Relaxed point defects in Te4O9 (R-3)

Each is one defect in a periodic cell, named by the atoms that it adds and removes. Nearby atoms may have rearranged, and its site needn't be the most stable one. Unless it was free, the lattice is the bulk crystal's, which may come from another functional.

One Te vacancy (O72Te31, charge +2, atomic moments summing to 1.6 μB), loosely relaxed in r2SCAN+rVV10:
103
Lattice="0 10.7701 4.8215 9.3272 -5.3851 4.8215 9.3272 5.3851 -4.8215" pbc="T T T"
O 10.282 6.536 -3.512
O 9.79 3.901 -3.448
Te 9.279 5.382 -2.295
O 5.518 4.748 -1.873
O 11.648 2.477 -1.818
O 10.706 8.693 -1.787
Te 7.154 2.59 -1.395
Te 12.795 4.94 -1.304
O 8.693 6.839 -1.257
Te 7.904 8.639 -1.292
O 10.793 5.195 -1.153
O 8.323 4.196 -1.144
O 3.185 2.867 0.949
O 5.302 1.286 0.968
O 14.584 1.368 1.047
O 12.381 2.854 1.047
O 10.262 11.907 1.027
Te 15.382 -0.558 1.121
O 5.705 3.941 1.055
O 14.798 4.039 1.057
O 7.814 10.822 1.12
Te 11.403 13.664 1.139
Te 6.056 -0.54 1.225
Te 1.128 3.05 1.167
Te 16.121 5.579 1.244
O 8.079 6.353 1.223
Te 10.763 7.416 1.204
O 17.09 0.289 1.32
Te 10.494 3.229 1.299
O 14.667 6.875 1.259
O 12.454 8.4 1.298
Te 5.816 10.722 1.287
O 9.813 9.148 1.37
O 9.819 -1.428 1.505
O 7.772 0.27 1.46
O 10.188 1.354 1.51
O 11.882 5.589 1.462
O 12.512 -0.667 1.63
O 3.287 8.146 1.612
O 6.941 13.768 1.586
O 3.27 -0.859 1.669
O 17.738 3.402 1.686
O 13.431 11.9 1.735
O 5.287 6.437 1.816
Te 6.809 5.271 1.86
O 1.997 5.538 1.87
O 8.163 3.697 2.133
O 5.933 8.947 2.083
Te 4.617 2.615 2.157
Te 13.968 2.747 2.19
Te 9.352 10.785 2.254
Te 14.051 8.298 2.417
Te 9.287 0.042 2.649
O 12.02 -2.925 2.836
O 5.933 11.64 2.943
O 5.53 -0.567 3.032
Te 4.628 7.829 2.995
O 10.704 3.794 3.11
O 16.324 5.173 3.074
O 10.535 6.992 3.059
O 0.933 7.653 3.141
O 4.082 4.097 3.248
O 15.569 11.5 3.221
O 3.568 1.453 3.263
O 10.995 10.617 3.321
O 8.76 12.298 3.331
O 12.981 1.56 3.36
O 6.099 2.274 3.35
O 15.492 2.482 3.357
O 13.434 4.211 3.379
Te 11.942 5.475 3.359
Te 12.84 -0.358 3.483
Te 3.326 11.314 3.461
Te 12.651 11.533 3.547
Te 2.425 4.982 3.647
O 13.235 6.941 3.595
Te 17.557 7.804 3.553
O 15.553 8.149 3.554
O 13.383 9.658 3.553
O 8.468 9.766 3.643
O 8.336 -1.212 3.726
O 10.823 -0.124 3.748
O 6.644 4.95 3.67
Te 7.301 -2.944 3.759
O 8.67 1.452 3.776
O 3.473 6.641 3.89
Te 7.683 3.176 3.954
O 4.03 9.332 3.966
O 5.886 7.32 4.543
O 10.001 4.05 5.843
O 7.857 5.785 5.79
O 10.373 6.669 5.835
Te 11.419 8.391 5.913
O 5.607 4.27 6.015
Te 6.014 6.193 6.138
Te 10.822 2.149 6.152
O 13.095 5.577 6.484
O 8.096 1.826 6.567
O 6.724 8.116 6.741
Te 9.424 5.472 6.955
O 8.361 4.31 8.073
O 8.937 6.948 8.136
O 10.895 5.187 8.183

One Te vacancy (O72Te31, charge -2), loosely relaxed in r2SCAN+rVV10:
103
Lattice="0 10.7701 4.8215 9.3272 -5.3851 4.8215 9.3272 5.3851 -4.8215" pbc="T T T"
O 9.754 3.852 -3.355
O 7.826 5.683 -3.353
O 10.312 6.567 -3.434
Te 9.366 5.375 -2.179
O 11.747 2.447 -1.785
O 5.572 4.815 -1.795
O 10.722 8.834 -1.742
Te 13.067 4.76 -1.493
O 8.723 1.556 -1.388
Te 7.142 2.639 -1.236
O 8.789 6.873 -1.173
Te 7.929 8.627 -1.185
O 10.864 5.165 -1.105
O 8.33 4.233 -1.032
O 5.351 1.457 0.794
O 3.117 2.925 1.009
O 12.502 2.861 1.026
O 5.692 4.108 1.011
O 14.647 1.369 1.075
O 14.914 3.987 1.081
Te 15.443 -0.493 1.206
Te 1.112 3.08 1.222
O 7.754 10.829 1.224
O 10.161 11.865 1.215
Te 11.332 13.558 1.198
O 7.891 0.272 1.304
Te 10.647 3.31 1.284
Te 16.16 5.537 1.32
O 8.085 6.55 1.302
Te 5.763 11.132 1.256
O 9.944 -1.363 1.408
O 10.318 1.391 1.389
O 14.62 6.677 1.392
Te 10.671 7.368 1.413
O 12.434 8.222 1.413
O 14.94 9.308 1.391
O 3.165 8.267 1.494
O 5.621 9.244 1.514
O 9.783 9.169 1.465
O 3.14 -0.901 1.558
O 5.306 6.629 1.59
O 12.643 -0.781 1.67
O 11.688 5.426 1.698
O 12.969 11.28 1.685
O 6.903 13.747 1.718
O 17.737 3.431 1.793
Te 6.783 5.425 1.809
O 2.159 5.616 1.814
O 8.156 3.861 2.022
Te 4.689 2.577 2.05
Te 14.022 2.749 2.234
Te 9.226 10.721 2.438
Te 9.362 0.132 2.494
Te 13.989 8.086 2.569
O 5.529 -1.161 2.714
Te 4.66 8.073 2.738
O 15.213 11.868 2.931
O 11.771 -2.859 3.05
O 5.978 11.628 3.075
O 3.807 1.304 3.179
O 10.666 3.551 3.152
O 16.339 5.159 3.165
O 10.495 7.051 3.24
O 0.932 7.562 3.202
O 13.016 1.532 3.348
O 6.179 2.354 3.313
O 4.144 4.035 3.254
Te 7.077 -2.547 3.356
O 15.553 2.426 3.385
O 13.449 4.136 3.39
Te 12.838 -0.371 3.509
Te 12.577 11.334 3.535
O 8.413 -1.082 3.628
O 8.703 1.535 3.626
Te 2.578 5.089 3.586
O 6.654 5.095 3.62
Te 11.833 5.323 3.628
O 10.812 10.549 3.555
Te 3.241 11.372 3.627
O 10.851 -0.042 3.681
O 13.201 6.786 3.71
Te 17.515 7.747 3.662
O 15.524 7.989 3.707
O 13.336 9.46 3.707
Te 7.777 3.251 3.822
O 3.747 6.751 3.773
O 3.939 9.485 3.785
O 8.287 9.615 3.75
O 6.141 7.998 3.901
Te 6.819 9.747 5.04
O 9.954 4.053 6.018
O 7.753 5.494 5.952
Te 5.779 5.839 5.963
O 10.218 6.676 5.951
Te 11.431 8.255 6.024
Te 10.712 2.196 6.176
O 7.347 8.284 6.222
O 8.057 1.85 6.648
O 13.05 5.968 6.593
Te 9.269 5.499 7.102
O 8.652 6.93 8.195
O 8.319 4.255 8.292
O 10.807 5.241 8.285

One Te vacancy (O72Te31, charge -4), loosely relaxed in r2SCAN+rVV10:
103
Lattice="0 10.7701 4.8215 9.3272 -5.3851 4.8215 9.3272 5.3851 -4.8215" pbc="T T T"
O 9.728 3.864 -3.371
O 7.783 5.64 -3.354
O 10.224 6.584 -3.433
Te 9.326 5.379 -2.183
O 11.808 2.464 -1.861
O 10.607 8.89 -1.753
O 5.604 4.897 -1.683
Te 13.043 4.792 -1.521
O 8.727 1.589 -1.348
Te 7.907 8.66 -1.225
Te 7.115 2.621 -1.13
O 10.835 5.2 -1.131
O 8.666 6.825 -1.109
O 8.345 4.198 -1.042
O 5.266 1.331 0.814
O 14.632 1.366 1.111
O 3.03 2.836 1.053
O 12.484 2.866 1.063
O 5.466 4.027 1.051
O 14.909 3.982 1.076
Te 1.092 3.095 1.207
O 7.748 10.918 1.235
O 10.148 11.916 1.224
Te 11.313 13.593 1.154
Te 15.364 -0.492 1.29
O 7.919 0.258 1.334
Te 10.542 3.256 1.312
Te 16.144 5.546 1.268
Te 6.994 5.578 1.349
Te 5.769 11.228 1.309
O 9.993 -1.363 1.43
O 14.604 6.647 1.389
O 12.441 8.218 1.442
O 15.015 9.273 1.422
O 3.094 -0.847 1.523
O 10.383 1.321 1.453
O 5.479 6.809 1.533
Te 10.443 7.348 1.46
O 3.18 8.282 1.492
O 9.762 9.246 1.474
O 5.622 9.347 1.547
O 12.986 11.224 1.613
O 11.553 5.438 1.721
O 12.734 -0.845 1.79
O 17.664 3.363 1.756
O 8.363 3.456 1.762
O 2.216 5.611 1.788
O 8.527 6.704 1.79
O 6.792 13.727 1.829
Te 4.716 2.601 2.007
Te 13.974 2.774 2.238
Te 9.373 0.104 2.549
Te 13.933 8.075 2.545
Te 9.218 10.769 2.457
O 5.501 -1.194 2.677
Te 4.702 8.085 2.726
O 15.202 11.869 2.8
O 11.694 -2.884 3.146
O 16.37 5.183 3.125
O 3.852 1.312 3.2
O 10.626 3.535 3.175
O 6.899 5.079 3.177
O 0.92 7.532 3.168
O 6.011 11.622 3.154
Te 7.053 -2.58 3.32
O 6.214 2.367 3.269
O 10.621 7.169 3.323
O 13.003 1.538 3.394
O 15.51 2.482 3.408
O 4.074 3.97 3.355
O 13.418 4.166 3.381
O 10.829 10.606 3.549
Te 12.619 11.326 3.469
O 8.42 -1.159 3.636
Te 12.867 -0.354 3.625
Te 7.844 3.3 3.594
Te 2.578 5.093 3.589
Te 11.799 5.387 3.624
Te 17.468 7.728 3.611
O 10.869 -0.1 3.735
O 8.702 1.451 3.693
O 3.799 6.738 3.734
O 13.244 6.753 3.743
O 15.499 7.968 3.69
O 13.356 9.474 3.729
Te 3.204 11.354 3.713
O 3.93 9.481 3.783
O 8.277 9.658 3.754
O 6.136 8.04 3.954
Te 6.805 9.774 5.066
O 7.778 5.501 5.872
Te 5.797 5.758 5.864
O 9.973 4.043 6.007
O 10.236 6.666 5.97
Te 11.464 8.228 6.107
Te 10.74 2.188 6.153
O 7.378 8.298 6.213
O 8.036 1.853 6.599
O 13.058 6.053 6.685
Te 9.263 5.473 7.076
O 8.283 4.237 8.237
O 8.619 6.882 8.175
O 10.78 5.204 8.296

One Te vacancy (O72Te31, charge -6), loosely relaxed in r2SCAN+rVV10:
103
Lattice="0 10.7701 4.8215 9.3272 -5.3851 4.8215 9.3272 5.3851 -4.8215" pbc="T T T"
Te 9.305 5.38 -2.316
O 11.673 2.413 -1.873
O 10.639 8.902 -1.78
O 5.577 4.961 -1.678
Te 12.732 4.883 -1.483
O 8.674 6.838 -1.156
Te 7.926 8.654 -1.225
Te 7.19 2.607 -1.133
O 8.309 4.184 -0.985
O 11.029 5.202 -0.796
O 5.205 1.214 0.917
O 3.08 2.949 0.993
O 5.533 3.934 1.048
O 9.616 14.267 1.015
O 14.543 1.392 1.092
O 12.451 2.933 1.081
Te 1.121 3.246 1.128
O 14.886 4.019 1.076
Te 11.256 13.426 1.057
O 0.873 1.42 1.187
O 7.742 10.913 1.2
O 10.24 11.652 1.163
Te 15.296 -0.488 1.275
Te 16.171 5.548 1.325
Te 5.775 11.183 1.316
O 10.039 -1.277 1.417
O 7.915 0.329 1.379
O 16.992 0.301 1.387
Te 10.535 3.339 1.369
Te 7.023 5.487 1.36
O 14.64 6.68 1.426
O 15.051 9.279 1.441
O 10.362 1.394 1.471
Te 10.503 7.291 1.456
O 12.475 8.23 1.477
O 3.209 8.252 1.503
O 9.692 9.11 1.453
O 2.826 -0.811 1.559
O 5.53 6.787 1.577
O 5.648 9.302 1.597
O 13.025 11.227 1.624
O 12.727 -0.802 1.805
O 8.289 3.453 1.824
O 17.663 3.485 1.759
O 11.647 5.435 1.792
O 2.19 5.641 1.833
O 8.682 6.428 1.799
O 6.754 13.77 1.854
Te 4.674 2.576 2.02
Te 13.973 2.806 2.236
O 5.746 -1.301 2.312
Te 9.199 10.665 2.457
Te 9.387 0.147 2.566
Te 13.974 8.1 2.585
O 15.255 11.904 2.74
Te 4.723 8.049 2.774
O 11.707 -2.854 3.131
O 5.942 11.621 3.133
Te 7.096 -2.579 3.239
O 3.655 1.405 3.2
O 10.597 3.59 3.233
O 6.848 5.053 3.205
O 16.309 5.187 3.176
O 0.965 7.611 3.203
O 6.155 2.318 3.312
O 4.1 3.995 3.33
O 10.664 7.167 3.337
O 8.794 12.386 3.334
O 12.99 1.586 3.398
O 15.528 2.474 3.371
O 13.435 4.167 3.428
O 10.865 10.516 3.523
Te 12.577 11.36 3.464
O 8.474 -1.144 3.636
Te 12.895 -0.307 3.636
Te 2.569 5.058 3.617
O 10.89 -0.03 3.737
O 8.703 1.471 3.735
Te 7.774 3.279 3.654
Te 11.831 5.423 3.696
O 3.786 6.691 3.732
Te 17.529 7.774 3.687
O 15.536 7.991 3.73
O 13.397 9.509 3.744
O 8.275 9.695 3.732
Te 3.201 11.329 3.683
O 13.278 6.782 3.79
O 3.891 9.454 3.805
O 6.056 7.986 4.087
Te 6.672 9.793 5.342
O 7.8 5.52 5.821
Te 5.802 5.759 5.827
O 9.995 4.061 5.981
O 10.251 6.702 5.952
Te 11.471 8.273 6.106
Te 10.754 2.199 6.179
O 7.621 8.29 6.165
O 8.105 1.82 6.675
O 13.006 5.991 6.652
Te 9.274 5.49 7.041
O 8.253 4.258 8.164
O 8.647 6.877 8.156
O 10.772 5.208 8.263

One Te vacancy (O72Te31, charge +3, atomic moments summing to 0.8 μB), loosely relaxed in r2SCAN+rVV10:
103
Lattice="0 10.7701 4.8215 9.3272 -5.3851 4.8215 9.3272 5.3851 -4.8215" pbc="T T T"
O 10.258 6.539 -3.516
O 9.765 3.896 -3.447
Te 9.259 5.386 -2.298
O 5.516 4.768 -1.859
O 11.644 2.484 -1.832
O 10.703 8.703 -1.773
Te 7.134 2.592 -1.37
Te 12.778 4.918 -1.324
O 8.669 6.852 -1.271
Te 7.872 8.646 -1.294
O 10.77 5.198 -1.156
O 8.307 4.202 -1.142
O 5.305 1.283 0.971
O 14.544 1.363 1.032
O 3.182 2.859 0.966
O 10.261 11.894 1.034
Te 15.364 -0.581 1.131
O 12.318 2.917 1.097
O 5.726 3.919 1.063
O 14.747 4.05 1.091
Te 10.783 7.514 1.086
O 7.819 10.825 1.137
Te 11.389 13.682 1.123
Te 6.075 -0.527 1.219
Te 1.126 3.049 1.182
O 12.046 5.698 1.184
O 8.136 6.295 1.203
O 17.065 0.283 1.316
Te 10.395 3.221 1.283
Te 16.107 5.58 1.265
O 14.65 6.891 1.28
O 12.454 8.474 1.301
Te 5.816 10.736 1.315
O 9.78 9.125 1.427
O 9.818 -1.421 1.512
O 7.789 0.287 1.486
O 3.227 -0.841 1.64
O 10.212 1.375 1.606
O 3.302 8.15 1.621
O 6.917 13.762 1.605
O 12.514 -0.684 1.653
O 17.716 3.428 1.693
O 13.441 11.905 1.738
Te 6.826 5.265 1.841
O 5.319 6.442 1.812
O 2.041 5.537 1.853
O 5.947 8.949 2.086
Te 4.614 2.603 2.173
Te 13.94 2.718 2.182
O 8.228 3.604 2.154
Te 9.344 10.811 2.28
Te 14.088 8.356 2.395
Te 9.278 0.012 2.695
O 11.994 -2.941 2.864
O 10.615 6.883 2.946
O 5.518 -0.581 3.012
O 10.707 4.088 3.043
Te 12.046 5.518 3.023
Te 4.647 7.833 2.996
O 5.949 11.634 2.981
O 16.287 5.172 3.093
O 0.925 7.616 3.136
O 15.573 11.472 3.234
O 3.566 1.44 3.278
O 4.096 4.09 3.264
O 10.992 10.631 3.331
O 12.948 1.563 3.367
O 6.1 2.252 3.361
O 15.445 2.497 3.372
O 13.368 4.22 3.428
O 8.762 12.325 3.358
Te 12.838 -0.366 3.501
Te 3.315 11.305 3.483
Te 12.647 11.553 3.54
O 6.693 4.923 3.646
Te 2.444 5.001 3.638
O 13.207 6.894 3.622
Te 17.564 7.791 3.554
O 15.532 8.133 3.579
O 13.372 9.65 3.561
O 8.476 9.783 3.664
Te 7.31 -2.986 3.778
O 8.319 -1.237 3.75
O 10.822 -0.158 3.777
O 8.678 1.416 3.837
O 3.494 6.645 3.89
Te 7.685 3.14 3.976
O 4.047 9.323 3.982
O 5.917 7.305 4.524
O 9.999 4.019 5.843
O 7.866 5.768 5.796
O 10.387 6.648 5.824
Te 11.412 8.376 5.936
O 5.622 4.28 6.008
Te 10.843 2.142 6.148
Te 6.034 6.226 6.149
O 13.11 5.578 6.51
O 8.066 1.806 6.573
O 6.733 8.094 6.759
Te 9.434 5.454 6.945
O 8.358 4.288 8.058
O 8.947 6.923 8.138
O 10.897 5.153 8.18

One Te vacancy (O72Te31, charge +1, atomic moments summing to 0.8 μB), loosely relaxed in r2SCAN+rVV10:
103
Lattice="0 10.7701 4.8215 9.3272 -5.3851 4.8215 9.3272 5.3851 -4.8215" pbc="T T T"
O 10.307 6.532 -3.514
O 9.809 3.91 -3.446
Te 9.297 5.386 -2.293
O 5.529 4.727 -1.885
O 11.643 2.473 -1.805
O 10.711 8.694 -1.808
Te 7.17 2.595 -1.403
Te 12.806 4.959 -1.284
O 8.726 6.841 -1.252
Te 7.93 8.637 -1.308
O 10.812 5.194 -1.153
O 8.341 4.198 -1.147
O 3.191 2.868 0.942
O 5.308 1.296 0.972
O 14.61 1.364 1.049
O 12.419 2.811 1.031
O 5.684 3.965 1.049
O 14.833 4.023 1.024
O 10.254 11.933 1.016
Te 15.398 -0.546 1.113
Te 1.132 3.048 1.148
O 7.797 10.836 1.11
Te 6.04 -0.545 1.232
Te 16.127 5.578 1.213
O 8.038 6.397 1.214
O 14.68 6.867 1.233
Te 11.413 13.655 1.153
O 17.108 0.296 1.327
Te 10.545 3.22 1.326
Te 10.74 7.399 1.294
O 12.466 8.377 1.277
O 9.831 9.203 1.278
Te 5.805 10.723 1.289
O 7.766 0.242 1.427
O 10.172 1.316 1.435
O 9.824 -1.444 1.486
O 12.521 -0.686 1.612
O 11.766 5.514 1.609
O 3.273 8.157 1.621
O 6.968 13.77 1.577
O 3.305 -0.865 1.695
O 17.759 3.378 1.663
O 13.42 11.904 1.747
O 5.261 6.444 1.827
Te 6.796 5.289 1.861
O 1.985 5.545 1.867
O 8.134 3.733 2.097
O 5.921 8.954 2.099
Te 4.621 2.628 2.154
Te 13.99 2.759 2.195
Te 9.352 10.779 2.227
Te 14.027 8.265 2.421
Te 9.3 0.047 2.607
O 12.017 -2.93 2.837
O 5.93 11.653 2.939
O 16.353 5.17 3.044
Te 4.611 7.833 3.007
O 5.547 -0.544 3.052
O 10.677 3.61 3.143
O 10.519 7.151 3.119
O 0.93 7.661 3.147
O 4.076 4.11 3.241
O 15.558 11.518 3.229
O 3.575 1.467 3.261
O 6.105 2.302 3.346
O 15.539 2.459 3.332
O 10.992 10.609 3.299
O 8.762 12.286 3.317
O 13.025 1.531 3.355
O 13.445 4.156 3.364
Te 12.843 -0.37 3.466
Te 11.905 5.431 3.534
Te 17.539 7.797 3.546
O 15.561 8.161 3.532
O 13.388 9.661 3.548
Te 3.318 11.327 3.477
Te 2.41 4.976 3.643
O 13.248 6.944 3.569
O 8.471 9.745 3.609
Te 12.645 11.515 3.561
O 8.351 -1.206 3.701
O 10.827 -0.114 3.723
O 8.651 1.447 3.729
O 6.65 4.97 3.672
Te 7.287 -2.916 3.759
Te 7.712 3.191 3.922
O 3.455 6.643 3.897
O 4.016 9.337 3.977
O 5.866 7.325 4.556
O 7.847 5.789 5.812
O 9.983 4.063 5.871
O 10.334 6.686 5.873
Te 11.415 8.368 5.898
O 5.599 4.275 6.016
Te 5.998 6.18 6.146
Te 10.805 2.161 6.156
O 13.09 5.581 6.505
O 8.106 1.844 6.552
O 6.713 8.129 6.74
Te 9.405 5.479 6.986
O 8.358 4.314 8.108
O 10.889 5.2 8.203
O 8.918 6.949 8.173

One Te vacancy (O72Te31, charge -1, atomic moments summing to 0.8 μB), loosely relaxed in r2SCAN+rVV10:
103
Lattice="0 10.7701 4.8215 9.3272 -5.3851 4.8215 9.3272 5.3851 -4.8215" pbc="T T T"
O 9.801 3.865 -3.367
O 7.822 5.671 -3.363
O 10.33 6.559 -3.427
Te 9.36 5.374 -2.207
O 11.742 2.469 -1.771
O 5.563 4.808 -1.788
O 10.716 8.838 -1.742
Te 12.917 4.792 -1.426
Te 7.164 2.632 -1.231
O 8.811 6.849 -1.169
Te 7.927 8.612 -1.186
O 10.895 5.166 -1.111
O 8.378 4.216 -1.041
O 5.343 1.441 0.816
O 3.113 2.919 1.018
O 12.497 2.869 1.022
O 5.691 4.103 1.02
O 14.645 1.362 1.065
O 14.933 3.973 1.065
Te 15.43 -0.5 1.211
Te 1.105 3.082 1.224
O 7.765 10.838 1.204
O 10.186 11.882 1.194
Te 11.37 13.548 1.195
O 7.881 0.245 1.293
Te 10.636 3.303 1.307
Te 16.16 5.537 1.324
O 8.084 6.536 1.305
Te 5.767 11.143 1.258
O 9.936 -1.371 1.419
O 10.311 1.386 1.39
O 14.618 6.677 1.408
Te 10.674 7.376 1.431
O 12.44 8.234 1.428
O 9.802 9.185 1.441
O 14.946 9.327 1.411
O 3.152 8.266 1.475
O 5.607 9.256 1.498
O 3.208 -0.9 1.584
O 5.301 6.631 1.585
O 12.631 -0.778 1.673
O 11.686 5.429 1.707
O 12.999 11.319 1.716
O 6.909 13.742 1.73
O 17.739 3.399 1.791
Te 6.774 5.425 1.819
O 2.146 5.621 1.816
O 8.15 3.853 2.039
Te 4.683 2.576 2.058
Te 14.026 2.747 2.224
Te 9.242 10.733 2.405
Te 9.347 0.129 2.484
Te 13.989 8.091 2.584
Te 4.642 8.08 2.716
O 5.568 -1.345 2.79
O 15.247 11.941 2.924
O 11.768 -2.851 3.066
O 6.005 11.612 3.086
Te 7.07 -2.533 3.199
O 3.795 1.307 3.209
O 10.673 3.54 3.171
O 16.35 5.142 3.165
O 0.933 7.58 3.208
O 13.005 1.536 3.337
O 6.162 2.347 3.33
O 4.137 4.034 3.259
O 10.501 7.063 3.256
O 15.553 2.409 3.377
O 13.464 4.145 3.376
O 8.742 12.315 3.426
Te 12.83 -0.363 3.513
O 10.816 10.552 3.539
O 8.355 -1.108 3.63
O 8.679 1.51 3.631
Te 2.57 5.088 3.586
O 6.645 5.09 3.634
Te 11.846 5.32 3.636
Te 12.57 11.342 3.563
Te 3.234 11.385 3.634
O 10.819 -0.062 3.685
O 13.2 6.794 3.726
Te 17.518 7.757 3.67
O 15.525 7.994 3.718
O 13.345 9.479 3.718
O 8.313 9.602 3.714
Te 7.764 3.237 3.831
O 3.751 6.756 3.769
O 3.918 9.486 3.774
O 6.143 8.015 3.865
Te 6.835 9.74 4.946
Te 5.776 5.842 5.944
O 9.947 4.061 6.023
O 7.746 5.508 5.959
O 10.205 6.686 5.973
Te 11.432 8.257 6.037
O 7.394 8.266 6.113
Te 10.696 2.194 6.176
O 13.055 5.996 6.604
O 8.055 1.858 6.66
Te 9.262 5.495 7.106
O 8.629 6.978 8.197
O 8.305 4.275 8.3
O 10.782 5.275 8.308

One Te vacancy (O72Te31, charge -3, atomic moments summing to 0.9 μB), loosely relaxed in r2SCAN+rVV10:
103
Lattice="0 10.7701 4.8215 9.3272 -5.3851 4.8215 9.3272 5.3851 -4.8215" pbc="T T T"
O 10.243 6.585 -3.4
O 9.706 3.868 -3.33
O 7.783 5.667 -3.326
Te 9.32 5.393 -2.148
O 11.806 2.471 -1.867
O 5.595 4.92 -1.68
O 10.64 8.886 -1.739
Te 13.054 4.765 -1.527
O 8.74 1.589 -1.369
Te 7.893 8.671 -1.213
Te 7.126 2.606 -1.143
O 10.839 5.192 -1.105
O 8.667 6.844 -1.079
O 8.317 4.222 -1.001
O 5.304 1.389 0.819
O 14.611 1.378 1.099
O 3.072 2.87 1.06
O 12.458 2.89 1.056
O 14.89 3.993 1.069
O 5.544 4.054 1.058
Te 1.101 3.089 1.226
O 7.751 10.916 1.219
O 10.152 11.915 1.206
Te 11.291 13.614 1.156
Te 15.371 -0.477 1.295
O 7.916 0.253 1.316
Te 10.533 3.27 1.287
Te 16.127 5.555 1.267
Te 5.769 11.212 1.301
O 9.994 -1.36 1.411
O 10.353 1.348 1.438
O 14.579 6.655 1.4
Te 10.583 7.38 1.398
O 12.436 8.241 1.435
O 9.76 9.234 1.436
O 14.996 9.273 1.407
O 3.084 -0.837 1.521
Te 6.95 5.47 1.483
O 5.493 6.763 1.53
O 3.201 8.264 1.475
O 5.632 9.324 1.525
O 12.988 11.23 1.611
O 11.61 5.473 1.71
O 12.733 -0.842 1.781
O 17.688 3.381 1.77
O 8.272 3.526 1.822
O 2.222 5.607 1.778
O 8.547 6.496 1.824
O 6.792 13.737 1.827
Te 4.71 2.592 2.055
Te 13.967 2.782 2.23
Te 9.226 10.758 2.435
Te 9.371 0.095 2.53
Te 13.958 8.09 2.561
O 5.499 -1.204 2.66
Te 4.715 8.076 2.715
O 15.202 11.863 2.814
O 11.7 -2.89 3.137
O 16.35 5.187 3.12
O 6.017 11.611 3.145
O 3.839 1.298 3.207
O 10.617 3.569 3.151
O 0.925 7.512 3.156
Te 7.056 -2.584 3.312
O 6.2 2.339 3.312
O 4.098 3.984 3.345
O 6.798 5.04 3.305
O 10.557 7.176 3.263
O 12.979 1.559 3.376
O 15.5 2.49 3.394
O 13.407 4.178 3.382
O 10.835 10.593 3.525
Te 12.611 11.342 3.462
O 8.422 -1.154 3.627
Te 12.863 -0.336 3.61
Te 2.583 5.107 3.579
Te 11.796 5.363 3.624
Te 17.481 7.721 3.607
O 10.864 -0.087 3.717
O 8.703 1.453 3.681
Te 7.831 3.262 3.67
O 3.808 6.734 3.725
O 13.2 6.79 3.733
O 15.506 7.969 3.704
O 13.356 9.484 3.718
O 8.281 9.658 3.739
Te 3.207 11.349 3.691
O 3.942 9.475 3.767
O 6.153 8.029 3.935
Te 6.811 9.755 5.048
O 7.776 5.485 5.88
Te 5.794 5.771 5.872
O 9.986 4.039 6.004
O 10.233 6.667 5.959
Te 10.754 2.184 6.145
Te 11.465 8.228 6.102
O 7.38 8.287 6.201
O 8.023 1.859 6.59
O 13.06 6.045 6.665
Te 9.269 5.471 7.075
O 8.301 4.23 8.244
O 8.621 6.883 8.171
O 10.785 5.201 8.297

One O vacancy (O71Te32, charge +2), loosely relaxed in r2SCAN+rVV10:
103
Lattice="0 10.7701 4.8215 9.3272 -5.3851 4.8215 9.3272 5.3851 -4.8215" pbc="T T T"
O 10.295 6.626 -3.455
O 9.851 3.964 -3.415
O 7.798 5.648 -3.425
Te 9.346 5.436 -2.274
O 5.658 4.733 -1.78
O 11.584 2.433 -1.701
O 10.743 8.853 -1.701
Te 7.197 2.743 -1.299
Te 12.864 5 -1.252
Te 7.882 8.62 -1.23
O 8.455 4.145 -1.067
O 10.839 5.262 -1.127
O 8.666 6.774 -1.115
Te 5.698 10.951 0.788
O 5.307 1.247 1.01
O 3.154 2.85 1.025
O 5.612 3.905 1.011
O 14.603 1.29 1.074
O 12.442 2.849 1.07
O 14.873 3.948 1.088
O 9.826 9.412 1.091
O 10.069 12.048 1.113
Te 15.391 -0.542 1.174
Te 10.424 3.024 1.182
Te 6.753 5.582 1.206
Te 10.734 7.561 1.216
O 7.57 10.997 1.177
Te 6.13 -0.616 1.281
Te 1.167 3.158 1.26
Te 16.072 5.565 1.302
Te 11.406 13.599 1.272
O 5.604 9.164 1.36
O 9.881 -1.496 1.494
O 7.827 0.227 1.497
O 10.355 1.135 1.473
O 5.133 6.561 1.473
O 14.502 6.651 1.478
O 3.107 8.331 1.47
O 12.438 8.393 1.465
O 14.966 9.286 1.484
O 3.311 -0.915 1.746
O 8.391 3.195 1.679
O 11.593 5.69 1.673
O 7.923 7.263 1.708
O 6.969 13.707 1.668
O 12.665 -0.853 1.762
O 17.744 3.386 1.783
O 2.214 5.593 1.82
O 13.066 11.461 1.82
Te 4.696 2.671 2.139
Te 13.966 2.696 2.191
O 4.574 11.73 2.191
Te 9.235 10.788 2.254
Te 4.621 8.03 2.636
Te 9.35 -0.027 2.668
Te 13.966 8.104 2.655
O 11.814 -3.033 3.014
O 10.617 3.576 2.998
O 7.102 5.132 3.015
O 10.211 7.479 3.043
O 5.573 -0.591 3.095
O 0.917 7.534 3.124
O 15.427 11.569 3.141
O 16.279 5.118 3.162
O 3.676 1.502 3.311
O 6.205 2.393 3.324
O 4.186 4.14 3.316
O 13.003 1.499 3.383
O 15.487 2.425 3.379
O 13.395 4.15 3.375
O 8.252 9.581 3.394
O 10.778 10.519 3.397
O 8.591 12.174 3.442
Te 7.915 3.232 3.527
Te 11.794 5.223 3.501
Te 7.3 -2.919 3.637
Te 12.88 -0.393 3.597
Te 2.593 5.144 3.63
Te 8.165 7.66 3.554
Te 17.554 7.743 3.622
Te 12.493 11.355 3.627
O 6.167 7.904 3.722
O 4.097 9.516 3.72
Te 3.292 11.351 3.703
O 8.458 -1.268 3.796
O 10.897 -0.206 3.777
O 8.739 1.392 3.77
O 3.725 6.827 3.786
O 13.061 6.826 3.769
O 15.496 7.921 3.792
O 13.311 9.501 3.773
O 9.943 3.954 5.844
O 10.319 6.604 5.826
O 7.818 5.561 5.873
Te 11.47 8.267 6.027
Te 10.711 2.107 6.101
Te 5.821 5.8 6.124
O 7.99 1.817 6.638
O 6.945 8.292 6.637
Te 9.375 5.391 6.954
O 11.003 5.079 8.013
O 8.907 6.846 8.149
O 8.382 4.243 8.181
